Relaxed structures: Cd3In2GaP3Se3

Hydrostatic pressure was applied to Cd3In2GaP3Se3. The atoms and the lattice relaxed at each pressure.

Cd3In2GaP3Se3 (Cm), relaxed in HISS+SOC (our DFT code):
{"group": "Cm", "cell": {"a": 7.158, "b": 12.406, "c": 7.322, "beta": 109.02}, "sites": [["Cd", "2a", 0.3328, 0, 0.9968], ["Cd", "4b", 0.3326, 0.3384, 0.9978], ["Ga", "2a", 0.3425, 0.5, 0.529], ["In", "4b", 0.3422, 0.1672, 0.5271], ["P", "2a", 0.1945, 0, 0.631], ["P", "4b", 0.2186, 0.3421, 0.6328], ["Se", "2a", 0.2205, 0.5, 0.1713], ["Se", "4b", 0.2184, 0.1685, 0.149]]}

Cd3In2GaP3Se3 (Cm), relaxed in LDA (CP2K):
{"group": "Cm", "cell": {"a": 7.115, "b": 12.331, "c": 7.263, "beta": 109.05}, "sites": [["Cd", "2a", 0.3338, 0, 0.0029], ["Cd", "4b", 0.3338, 0.3386, 0.0016], ["Ga", "2a", 0.3242, 0.5, 0.4713], ["In", "4b", 0.3243, 0.1672, 0.4723], ["P", "2a", 0.4725, 0, 0.3678], ["P", "4b", 0.4474, 0.3425, 0.3658], ["Se", "2a", 0.447, 0.5, 0.8305], ["Se", "4b", 0.4488, 0.1687, 0.8531]]}

Cd3In2GaP3Se3 (Cm), at 1 GPa, relaxed in HSE06 (our DFT code):
{"group": "Cm", "cell": {"a": 7.168, "b": 12.423, "c": 7.331, "beta": 109.01}, "sites": [["Cd", "2a", 0.3328, 0, 0.9966], ["Cd", "4b", 0.3327, 0.3385, 0.9976], ["Ga", "2a", 0.3425, 0.5, 0.5289], ["In", "4b", 0.3422, 0.1672, 0.5273], ["P", "2a", 0.1945, 0, 0.6314], ["P", "4b", 0.2187, 0.3422, 0.6332], ["Se", "2a", 0.2204, 0.5, 0.1711], ["Se", "4b", 0.2184, 0.1686, 0.1487]]}

Cd3In2GaP3Se3 (Cm), at 1 GPa, relaxed in PBEsol (our DFT code):
{"group": "Cm", "cell": {"a": 7.121, "b": 12.342, "c": 7.275, "beta": 109.03}, "sites": [["Cd", "2a", 0.3327, 0, 0.9962], ["Cd", "4b", 0.3326, 0.3389, 0.9975], ["Ga", "2a", 0.3425, 0.5, 0.5291], ["In", "4b", 0.3423, 0.1672, 0.5277], ["P", "2a", 0.1944, 0, 0.6324], ["P", "4b", 0.2193, 0.3425, 0.6345], ["Se", "2a", 0.2197, 0.5, 0.1702], ["Se", "4b", 0.2182, 0.1688, 0.1472]]}

Cd3In2GaP3Se3 (Cm), at 1 GPa, relaxed in r2SCAN (our DFT code):
{"group": "Cm", "cell": {"a": 7.157, "b": 12.406, "c": 7.33, "beta": 108.97}, "sites": [["Cd", "2a", 0.3329, 0, 0.9956], ["Cd", "4b", 0.3322, 0.3389, 0.9968], ["Ga", "2a", 0.3426, 0.5, 0.5294], ["In", "4b", 0.3421, 0.1672, 0.5274], ["P", "2a", 0.1937, 0, 0.6316], ["P", "4b", 0.2191, 0.3427, 0.6336], ["Se", "2a", 0.2207, 0.5, 0.1724], ["Se", "4b", 0.2186, 0.1687, 0.1486]]}

Cd3In2GaP3Se3 (Cm), at 1 GPa, relaxed in LDA (CP2K):
{"group": "Cm", "cell": {"a": 7.079, "b": 12.268, "c": 7.23, "beta": 109.04}, "sites": [["Cd", "2a", 0.333, 0, 0.9968], ["Cd", "4b", 0.3327, 0.3387, 0.9981], ["Ga", "2a", 0.3424, 0.5, 0.5287], ["In", "4b", 0.3423, 0.1672, 0.5278], ["P", "2a", 0.1941, 0, 0.6321], ["P", "4b", 0.2193, 0.3426, 0.6342], ["Se", "2a", 0.2197, 0.5, 0.1698], ["Se", "4b", 0.218, 0.1687, 0.147]]}

Cd3In2GaP3Se3 (Cm), at 2 GPa, relaxed in HSE06 (our DFT code):
{"group": "Cm", "cell": {"a": 7.131, "b": 12.359, "c": 7.298, "beta": 109.0}, "sites": [["Cd", "2a", 0.3338, 0, 0.0038], ["Cd", "4b", 0.3341, 0.3386, 0.0026], ["Ga", "2a", 0.3242, 0.5, 0.4711], ["In", "4b", 0.3245, 0.1672, 0.4726], ["P", "2a", 0.4723, 0, 0.3687], ["P", "4b", 0.448, 0.3422, 0.3668], ["Se", "2a", 0.4463, 0.5, 0.8286], ["Se", "4b", 0.4481, 0.1686, 0.8512]]}

Cd3In2GaP3Se3 (Cm), at 2 GPa, relaxed in PBEsol (our DFT code):
{"group": "Cm", "cell": {"a": 7.084, "b": 12.278, "c": 7.243, "beta": 109.01}, "sites": [["Cd", "2a", 0.3327, 0, 0.9958], ["Cd", "4b", 0.3325, 0.339, 0.9973], ["Ga", "2a", 0.3425, 0.5, 0.5292], ["In", "4b", 0.3422, 0.1673, 0.5278], ["P", "2a", 0.1942, 0, 0.6323], ["P", "4b", 0.2193, 0.3425, 0.6345], ["Se", "2a", 0.2197, 0.5, 0.1706], ["Se", "4b", 0.2184, 0.1688, 0.1473]]}

Cd3In2GaP3Se3 (Cm), at 2 GPa, relaxed in r2SCAN (our DFT code):
{"group": "Cm", "cell": {"a": 7.12, "b": 12.342, "c": 7.298, "beta": 108.96}, "sites": [["Cd", "2a", 0.333, 0, 0.9952], ["Cd", "4b", 0.3321, 0.339, 0.9966], ["Ga", "2a", 0.3425, 0.5, 0.5294], ["In", "4b", 0.3421, 0.1672, 0.5275], ["P", "2a", 0.1936, 0, 0.6315], ["P", "4b", 0.2191, 0.3427, 0.6336], ["Se", "2a", 0.2207, 0.5, 0.1727], ["Se", "4b", 0.2187, 0.1687, 0.1487]]}

Cd3In2GaP3Se3 (Cm), at 2 GPa, relaxed in LDA (CP2K):
{"group": "Cm", "cell": {"a": 7.044, "b": 12.208, "c": 7.199, "beta": 109.03}, "sites": [["Cd", "2a", 0.3336, 0, 0.0036], ["Cd", "4b", 0.334, 0.3388, 0.0021], ["Ga", "2a", 0.3243, 0.5, 0.4713], ["In", "4b", 0.3244, 0.1673, 0.472], ["P", "2a", 0.4727, 0, 0.3681], ["P", "4b", 0.4474, 0.3426, 0.3658], ["Se", "2a", 0.447, 0.5, 0.8299], ["Se", "4b", 0.4485, 0.1687, 0.8528]]}

Cd3In2GaP3Se3 (Cm), at 3 GPa, relaxed in HSE06 (our DFT code):
{"group": "Cm", "cell": {"a": 7.096, "b": 12.299, "c": 7.268, "beta": 108.98}, "sites": [["Cd", "2a", 0.3337, 0, 0.0041], ["Cd", "4b", 0.3342, 0.3387, 0.0028], ["Ga", "2a", 0.3242, 0.5, 0.471], ["In", "4b", 0.3245, 0.1672, 0.4725], ["P", "2a", 0.4724, 0, 0.3687], ["P", "4b", 0.448, 0.3423, 0.3667], ["Se", "2a", 0.4462, 0.5, 0.8282], ["Se", "4b", 0.448, 0.1687, 0.8511]]}

Cd3In2GaP3Se3 (Cm), at 3 GPa, relaxed in PBEsol (our DFT code):
{"group": "Cm", "cell": {"a": 7.049, "b": 12.218, "c": 7.213, "beta": 109.0}, "sites": [["Cd", "2a", 0.3339, 0, 0.0046], ["Cd", "4b", 0.3342, 0.3391, 0.0029], ["Ga", "2a", 0.3242, 0.5, 0.4708], ["In", "4b", 0.3245, 0.1673, 0.4721], ["P", "2a", 0.4726, 0, 0.3678], ["P", "4b", 0.4474, 0.3426, 0.3655], ["Se", "2a", 0.447, 0.5, 0.829], ["Se", "4b", 0.4481, 0.1689, 0.8525]]}

Cd3In2GaP3Se3 (Cm), at 3 GPa, relaxed in r2SCAN (our DFT code):
{"group": "Cm", "cell": {"a": 7.085, "b": 12.282, "c": 7.268, "beta": 108.94}, "sites": [["Cd", "2a", 0.3331, 0, 0.9948], ["Cd", "4b", 0.332, 0.3391, 0.9964], ["Ga", "2a", 0.3425, 0.5, 0.5295], ["In", "4b", 0.3421, 0.1673, 0.5276], ["P", "2a", 0.1935, 0, 0.6314], ["P", "4b", 0.2191, 0.3427, 0.6337], ["Se", "2a", 0.2208, 0.5, 0.1731], ["Se", "4b", 0.2189, 0.1688, 0.1488]]}

Cd3In2GaP3Se3 (Cm), at 3 GPa, relaxed in HISS+SOC (our DFT code):
{"group": "Cm", "cell": {"a": 7.057, "b": 12.231, "c": 7.231, "beta": 108.99}, "sites": [["Cd", "2a", 0.3332, 0, 0.9959], ["Cd", "4b", 0.3323, 0.3386, 0.9972], ["Ga", "2a", 0.3425, 0.5, 0.5291], ["In", "4b", 0.3421, 0.1672, 0.5275], ["P", "2a", 0.1942, 0, 0.6309], ["P", "4b", 0.2186, 0.3423, 0.6329], ["Se", "2a", 0.2207, 0.5, 0.1721], ["Se", "4b", 0.2187, 0.1686, 0.1492]]}

Cd3In2GaP3Se3 (Cm), at 3 GPa, relaxed in LDA (CP2K):
{"group": "Cm", "cell": {"a": 7.012, "b": 12.153, "c": 7.171, "beta": 109.02}, "sites": [["Cd", "2a", 0.3331, 0, 0.996], ["Cd", "4b", 0.3326, 0.3389, 0.9977], ["Ga", "2a", 0.3423, 0.5, 0.5287], ["In", "4b", 0.3423, 0.1673, 0.5281], ["P", "2a", 0.1938, 0, 0.6318], ["P", "4b", 0.2193, 0.3426, 0.6342], ["Se", "2a", 0.2197, 0.5, 0.1704], ["Se", "4b", 0.2184, 0.1688, 0.1473]]}
